Relaxed structures from a DFT study of an O vacancy near the interface of amorphous Al2O3 on amorphous InGaZnO4

They can include metastable forms and reference structures, such as a clean host or a free molecule. Learned potentials proposed many of the starting structures, and made any amorphous part.

A periodic cell (Al104Ga40In40O315Zn40, charge +1, net moment 1 μB), relaxed in HSE06:
539
Lattice="11 11 0 -11 11 0 0 0 25.6374" pbc="T T T"
O -3.401 9.477 0.228
O 7.598 9.466 0.208
O 0.268 9.922 0.248
O 0.278 20.889 0.19
Ga -2.679 3.758 0.298
Ga -2.717 14.734 0.336
In 2.585 3.948 0.492
In 2.596 14.961 0.513
O -5.302 7.193 0.613
O 5.692 7.182 0.601
Zn -4.105 11.221 0.669
Zn 6.971 11.237 0.693
Zn -7.429 11.536 0.685
Zn 3.568 11.549 0.684
O -2.002 5.335 1.048
In -1.575 20.065 1.041
Ga -5.298 5.316 1.074
In -0.027 6.135 1.142
In -7.414 7.529 1.081
In 3.579 7.52 1.058
O 1.4 7.72 1.105
In -1.581 9.084 1.082
Ga -5.314 16.305 1.072
O -2.024 16.313 1.076
O 1.397 18.696 1.103
O -5.131 14.223 1.174
O 5.867 14.236 1.179
In -0.045 17.125 1.163
O 3.837 5.399 1.272
O 3.85 16.406 1.296
O -1.904 2.688 1.604
Zn 0.004 2.867 1.606
O -7.659 9.786 1.573
O 3.349 9.813 1.581
O -7.925 13.209 1.629
O 3.074 13.215 1.641
O -1.921 13.667 1.633
O 0.395 0.934 1.7
Zn -0.015 13.887 1.661
Zn -9.538 9.64 1.805
Zn 1.474 9.643 1.84
O 0.394 11.959 1.764
O 0.935 4.457 2.155
O 0.931 15.476 2.188
O -5.26 11.29 2.27
O 5.821 11.3 2.327
O 8.795 10.58 2.438
O -1.343 7.519 2.515
O -2.185 10.547 2.543
O -1.322 18.526 2.509
Ga -5.196 13.091 2.564
Ga 5.811 13.122 2.577
O -4.619 16.566 2.847
O -4.604 5.583 2.856
Zn -2.554 5.793 2.901
Zn -2.556 16.792 2.937
O -6.676 7.706 3.087
O 4.301 7.702 3.054
Ga -0.617 11.287 3.135
Ga 10.362 11.288 3.063
In -6.703 9.888 3.45
Ga -8.138 13.019 3.428
Ga 2.845 13.021 3.44
Zn -2.142 2.867 3.511
O 0.415 9.704 3.493
In 4.27 9.876 3.471
Zn -2.156 13.822 3.55
O 0.405 20.722 3.468
O 1.08 6.699 3.651
O 1.087 17.718 3.718
O -3.849 13.004 3.821
O 7.169 13.069 3.817
Ga 1.365 4.862 3.938
Ga -0.244 7.945 3.946
O -6.387 13.664 3.882
O 4.598 13.676 3.885
Ga -0.237 18.973 3.948
Zn -5.99 15.669 3.982
Zn 4.995 15.7 3.974
Ga 1.353 15.87 3.983
In 7.367 10.924 4.115
O -8.082 11.343 4.111
O 2.905 11.346 4.13
O -1.705 4.568 4.24
Zn 2.886 7.111 4.245
In -3.551 10.906 4.237
O 1.649 2.999 4.343
In 6.017 7.331 4.27
In -4.953 7.359 4.32
O -1.698 15.527 4.257
Zn 2.912 18.116 4.288
O -4.947 9.421 4.407
O 6.031 9.387 4.403
O 1.628 13.999 4.356
O -0.881 1.462 4.453
O 3.222 5.179 4.546
O -0.905 12.434 4.54
O 3.209 16.173 4.586
Zn -9.382 10.177 5.005
Zn 1.611 10.163 5.031
O -3.091 17.902 4.957
O -3.097 6.939 5.076
O -8.015 8.839 5.136
O 2.982 8.819 5.113
O 8.755 10.078 5.451
Ga -5.28 13.393 5.51
Ga 5.68 13.419 5.514
O -4.818 15.198 5.525
O 6.144 15.224 5.533
Zn 0.128 2.962 5.65
O -2.223 10.084 5.637
O -0.337 8.087 5.73
Zn 0.115 13.918 5.664
O -0.363 19.132 5.744
O 0.856 4.905 5.846
In -2.747 5.021 5.945
O 6.546 11.886 5.929
O 0.842 15.898 5.896
In -2.761 16.017 5.937
O -4.353 11.917 6.02
O -5.962 6.843 6.122
O 5.077 6.831 6.113
In 2.781 4.045 6.348
In 9.768 11.544 6.448
In 2.78 15.046 6.399
In -2.364 19.243 6.519
O -6.876 13.323 6.555
O 4.124 13.333 6.612
Zn 0.296 6.519 6.716
In -2.282 8.231 6.664
O -10.174 10.749 6.7
O 0.868 10.733 6.743
In -1.203 11.51 6.671
Zn 0.274 17.543 6.712
In -7.118 8.314 6.944
In 3.873 8.275 6.923
O -1.266 2.594 7.018
Zn -8.284 11.94 7.082
Zn 2.724 11.922 7.106
O -1.261 13.587 7.09
O 1.486 2.546 7.164
O 1.493 13.536 7.188
O -6.81 10.413 7.31
O 4.143 10.378 7.3
Zn 5.62 16.357 7.335
O -1.627 17.336 7.338
O -1.579 6.254 7.376
Zn -5.371 16.388 7.374
O 1.778 7.656 7.592
O 1.731 18.694 7.613
In 6.336 10.821 7.651
O -3.575 4.405 7.761
O -3.959 8.849 7.847
O 7.041 8.823 7.761
In -4.597 10.857 7.755
O -3.566 15.451 7.781
Ga 0.839 9.26 7.882
Ga 0.805 20.303 7.872
O 3.972 4.505 7.996
O 8.417 11.417 8.105
O 3.972 15.488 8.069
O -2.549 11.426 8.359
O -0.871 8.904 8.463
In 8.067 13.532 8.472
In -2.929 13.585 8.508
Ga -6.632 13.723 8.506
O -4.951 12.92 8.622
Ga 4.378 13.687 8.595
O 6.056 12.879 8.68
O -0.87 20.079 8.653
In 0.234 3.012 8.784
In 0.252 14.027 8.798
Zn -2.442 5.46 8.992
O 4.189 8.311 9.03
Zn -2.464 16.573 8.974
O -6.796 8.347 9.057
O 3.303 12.136 9.13
O -7.723 12.208 9.095
O -5.12 6.077 9.224
Ga 3.863 10.201 9.189
Ga -7.151 10.252 9.169
O 5.909 6.105 9.28
O -9.045 9.786 9.31
O 1.947 9.735 9.357
O -0.048 12.093 9.519
O -0.075 1.123 9.599
O -1.585 3.749 9.621
Zn 2.231 7.584 9.57
In -4.704 8.075 9.606
In 6.285 8.147 9.591
O -1.531 14.881 9.62
Zn 2.223 18.628 9.589
O 5.681 10.36 9.795
O -5.423 10.489 9.936
In 9.349 10.882 9.923
O 1.677 3.891 9.98
Ga -1.054 7.887 10.011
Zn -9.376 11.507 10.141
Zn 1.643 11.492 10.145
O 1.628 14.89 10.074
Ga -1.016 18.92 10.149
O -2.709 7.017 10.184
O -2.698 18.106 10.204
In -1.66 11.152 10.34
Ga 4.611 16.266 10.25
Ga 4.681 5.292 10.361
O 0.448 6.918 10.383
O -6.466 14.413 10.365
O 4.44 14.409 10.42
O 0.465 17.919 10.395
Zn 6.131 12.207 10.565
O 8.077 12.434 10.592
Zn -4.995 12.507 10.567
O -3.037 12.744 10.642
O 3.194 6.429 10.778
O 3.164 17.394 10.751
Ga 2.854 3 11.153
O -1.278 9.307 11.235
Ga 2.805 13.998 11.266
O -1.239 20.378 11.321
In 1.208 5.327 11.557
In -1.817 14.097 11.627
In 1.185 16.329 11.61
In -1.805 2.794 11.67
O -8.835 12.406 11.722
O -7.711 9.306 11.783
O 2.077 12.396 11.764
O -5.579 5.937 11.938
Zn -3.496 6.184 11.917
Ga -6.8 7.504 11.942
O 3.376 9.361 11.88
Zn -3.52 17.383 11.931
O 5.414 5.942 12.021
Ga 4.214 7.535 11.985
O -5.159 8.545 12.01
O 5.892 8.48 11.999
Zn -6.062 10.35 11.965
O -0.059 3.683 12.164
O -5.852 12.223 12.268
O 5.252 12.213 12.263
O 0.009 14.502 12.347
O -2.868 4.457 12.396
Zn 5.003 10.325 12.415
O -2.906 15.651 12.411
O 2.841 4.244 12.478
O -1.036 11.912 12.472
O 2.778 15.229 12.622
O -0.853 1.137 12.864
Ga -1.168 8.689 12.978
Ga 0.757 12.255 13.046
Ga 0.975 1.278 13.107
O -2.735 7.662 13.139
Ga -1.199 19.924 13.108
O -2.705 18.758 13.245
Ga -8.711 9.109 13.337
Zn 4.272 4.991 13.442
O 0.585 8.169 13.388
Ga 2.271 9.125 13.353
Zn 4.396 15.892 13.353
O 0.391 16.633 13.535
O 3.284 18.351 13.494
O 0.549 19.278 13.473
O 3.302 7.358 13.556
O 0.657 5.527 13.671
Ga -4.288 8.483 13.719
Ga 5.94 13.034 13.716
Ga -5.234 13.115 13.693
O -3.363 13.246 13.676
Ga 6.686 8.441 13.788
Al 0.016 3.939 13.908
O -9.458 10.749 13.947
O 1.447 10.741 13.911
O 7.781 13.168 13.864
O 5.884 14.846 14.029
O -5.189 14.914 14.049
Al -3.317 15.106 14.021
Al -3.21 4.028 14.068
O 6.241 10.182 14.105
O -4.302 10.311 14.106
In -2.338 11.555 14.143
Al 0.07 14.976 14.115
O 1.039 2.594 14.369
O -1.432 9.766 14.445
O 0.663 13.316 14.507
O 9.493 9.905 14.615
Al 0.646 17.921 14.637
Al 0.678 6.906 14.652
In 9.31 12.037 14.826
O -1.637 14.829 14.805
O -1.499 3.83 14.852
O -3.497 5.555 15.034
O -7.844 9.244 15.1
O 3.04 9.249 15.143
O -3.526 16.542 15.13
O -5.219 7.663 15.176
Al -7.306 7.52 15.281
O 5.776 7.584 15.27
O 4.188 16.704 15.326
O 4.113 5.709 15.388
Al 3.617 7.522 15.369
O 5.32 12.44 15.404
O -5.684 12.46 15.397
O -0.789 7.184 15.571
Al -9.04 10.412 15.677
Al 1.868 10.489 15.652
Al 6.198 10.928 15.696
Al -4.768 10.974 15.701
O 2.032 17.783 15.677
O -0.768 18.173 15.665
Al -5.124 5.642 15.806
O 1.969 6.756 15.788
O 0.831 15.377 15.832
Al -5.189 16.673 15.836
O 3.074 3.392 15.879
O 3.102 14.369 15.873
Al -1.134 8.923 15.971
Al 2.536 16.068 16.016
Al -1.136 19.928 16.046
Al 1.407 2.508 16.136
Al -2.355 6.466 16.08
Al 1.367 13.623 16.145
Al -2.335 17.454 16.113
Al 2.476 5.042 16.155
O -3.104 11.383 16.199
O 7.837 11.274 16.253
O -8.747 11.973 16.346
O 0.717 4.249 16.405
O -2.761 8.254 16.363
O 0.422 9.681 16.415
O 2.071 12.034 16.43
Al 4.629 13.746 16.445
O -2.773 19.2 16.423
O 0.483 20.626 16.404
O -0.449 1.859 16.452
Al -6.427 13.739 16.471
Al -1.529 14.509 16.513
Al -1.124 3.563 16.688
O 5.542 9.742 16.808
O -5.431 9.771 16.76
O -5.297 15.097 16.824
O 5.777 15.086 16.802
Al -4.459 8.221 16.892
Al 6.526 8.211 16.933
O -0.412 13.322 17.017
O -2.056 5.111 17.207
O 8.102 13.766 17.247
O -4.299 6.402 17.317
O -6.954 7.684 17.284
O 3.977 7.674 17.31
O -2.055 16.06 17.293
O -3.003 13.829 17.362
O -4.314 17.339 17.427
Al -3.677 4.271 17.636
O -8.261 10.103 17.722
O 2.746 10.181 17.715
Al -3.812 15.379 17.705
Al -6.749 9.333 17.839
Al -3.061 12.128 17.801
Al 7.926 12.119 17.798
O 2.64 16.263 17.825
O 2.61 5.214 17.915
Al 4.203 9.32 17.864
O -6.701 12.878 17.961
O 4.3 12.914 17.957
O 1.549 2.521 18.127
Al 1.004 9.573 18.118
Al 1.005 20.519 18.114
Al -8.379 12.008 18.188
Al 2.661 12.048 18.194
O 1.591 13.706 18.225
Al 2.86 17.909 18.336
Al 2.768 6.879 18.37
O -0.694 3.476 18.546
Al 1.137 4.308 18.525
O 1.367 18.804 18.483
O 1.406 7.941 18.577
O -4.483 11.51 18.638
O -0.75 20.023 18.622
Al -0.096 1.77 18.708
O -4.249 8.499 18.684
O 6.74 8.505 18.714
O -0.745 9.114 18.674
O 6.497 11.532 18.666
Al -0.015 12.718 18.653
O -1.634 11.837 18.799
O 9.355 11.761 18.762
Al 1.472 15.377 18.768
O 0.025 16.407 18.834
O 0.122 5.751 18.872
O -10.117 11.157 18.857
O 0.929 11.219 18.87
Al -3.776 6.784 19.116
Al -1.52 5.041 19.222
Al -3.814 17.842 19.187
Al -0.248 18.338 19.231
O -3.521 4.737 19.329
O -2.044 6.832 19.313
Al -0.286 7.433 19.297
Al -1.685 16.135 19.347
O -3.518 15.745 19.407
O -2.044 17.861 19.35
Al -5.876 12.479 19.497
Al 5.136 12.502 19.504
O -6.417 9.336 19.629
O 4.559 9.354 19.646
Al -1.492 10.315 19.709
Al 9.512 10.255 19.67
Al -4.59 9.953 19.799
Al 6.386 9.975 19.812
O -7.655 11.831 19.916
O 3.342 11.892 19.936
O 3.483 6.757 19.984
O 3.478 17.753 19.987
O 1.852 4.259 20.319
O -5.029 6.387 20.323
O 5.956 6.388 20.372
O 0.427 13.003 20.428
O -5.012 13.801 20.449
O 0.453 1.868 20.494
O 8.012 10.147 20.504
O -2.987 10.174 20.519
O 6.003 13.802 20.465
O 1.965 15.315 20.472
Al -10.012 11.154 20.74
Al -6.098 7.771 20.752
Al 4.849 7.77 20.776
O -8.942 9.684 20.814
Al 0.996 11.239 20.754
Al -4.888 15.62 20.846
Al 6.196 15.626 20.792
O 2.046 9.778 20.867
O -5.397 11.342 20.879
O 5.586 11.351 20.899
O -1.226 15.6 20.949
O 0.213 18.303 20.927
O -1.218 4.724 20.952
Al 2.933 5.467 21.047
O 0.116 7.478 21.022
Al -7.249 10.406 20.963
Al 3.755 10.445 20.987
O -0.549 10.461 21.135
O -0.542 21.323 21.104
Al 3.042 16.541 21.194
O -4.756 8.779 21.445
O 6.222 8.777 21.448
Al 1.303 3.015 21.45
Al 1.339 13.993 21.526
O 4.36 4.556 21.633
O 4.445 15.582 21.676
Al 0.077 5.78 21.822
Al 1.661 8.19 21.788
Al -4.396 12.657 21.821
Al 6.623 12.664 21.83
Al 1.687 19.139 21.786
Al 0.13 16.713 21.876
O -7.339 8.284 22
O 3.623 8.326 22.007
Al -3.386 9.624 22.149
Al 7.605 9.617 22.141
O 1.849 6.304 22.159
O 8.28 13.349 22.246
O -3.787 4.868 22.304
O -2.741 13.343 22.257
O -3.822 15.855 22.319
O 1.89 17.302 22.277
Al -2.107 4.209 22.401
Al -2.151 15.181 22.425
O -9.961 11.384 22.545
O 1.024 11.576 22.53
O -8.32 13.444 22.491
O 2.738 13.48 22.523
O 0.462 3.992 22.627
O -7.121 10.927 22.746
O 0.479 14.99 22.665
O 3.882 10.955 22.778
Al -0.383 10.281 22.906
Al -6.87 14.35 22.916
Al 4.195 14.371 22.943
Al -0.383 21.212 22.888
O -1.919 9.088 22.993
O -3.993 11.111 23.007
O 7.014 11.106 23.003
O -1.222 16.932 23.04
O -1.936 20.054 22.987
O -1.194 5.947 23.096
O -5.395 13.393 23.114
O 5.639 13.384 23.143
O 0.747 19.79 23.25
O 0.787 8.914 23.281
Al -8.517 11.846 23.309
Al 2.498 11.88 23.337
O -5.947 6.47 23.547
O 5.035 6.481 23.518
Al -6.827 7.935 23.64
Al 4.157 7.947 23.63
Al -4.405 5.771 23.71
Al -5.638 10.848 23.724
Al 5.376 10.858 23.745
Al -4.436 16.769 23.721
Al -1.702 7.47 23.766
Al -1.715 18.444 23.76
Al -2.299 12.721 23.876
Al 8.722 12.728 23.863
O -1.668 3.544 24.187
O -3.403 7.177 24.183
O -5.605 9.144 24.235
O 5.387 9.145 24.234
O -0.994 11.543 24.184
O 10.007 11.524 24.159
O -1.679 14.541 24.195
O -3.412 18.155 24.187
Al 0.118 3.926 24.32
Al 0.102 14.908 24.36
O -6.937 14.476 24.674
O 4.087 14.481 24.7
O 2.839 8.067 24.753
O 2.849 19.062 24.755
Al 1.051 8.417 25.016
O -8.834 11.532 24.966
O 2.147 11.536 24.98
Al 5.742 13.647 25.042
Al -5.282 13.657 25.019
Al 1.054 19.363 25
O -4.297 4.619 25.094
O -4.323 15.608 25.091
O 1.015 5.127 25.208
O -0.714 7.681 25.222
Al -4.419 8.232 25.193
Al 6.572 8.228 25.185
O -5.801 11.825 25.199
O 5.218 11.82 25.235
O -3.493 12.966 25.177
O 7.528 12.96 25.176
O 1.003 16.12 25.225
O -0.726 18.634 25.217
O 0.582 2.555 25.312
O 0.568 13.558 25.362
Al 0.453 0.729 25.478
Al 0.447 11.744 25.537
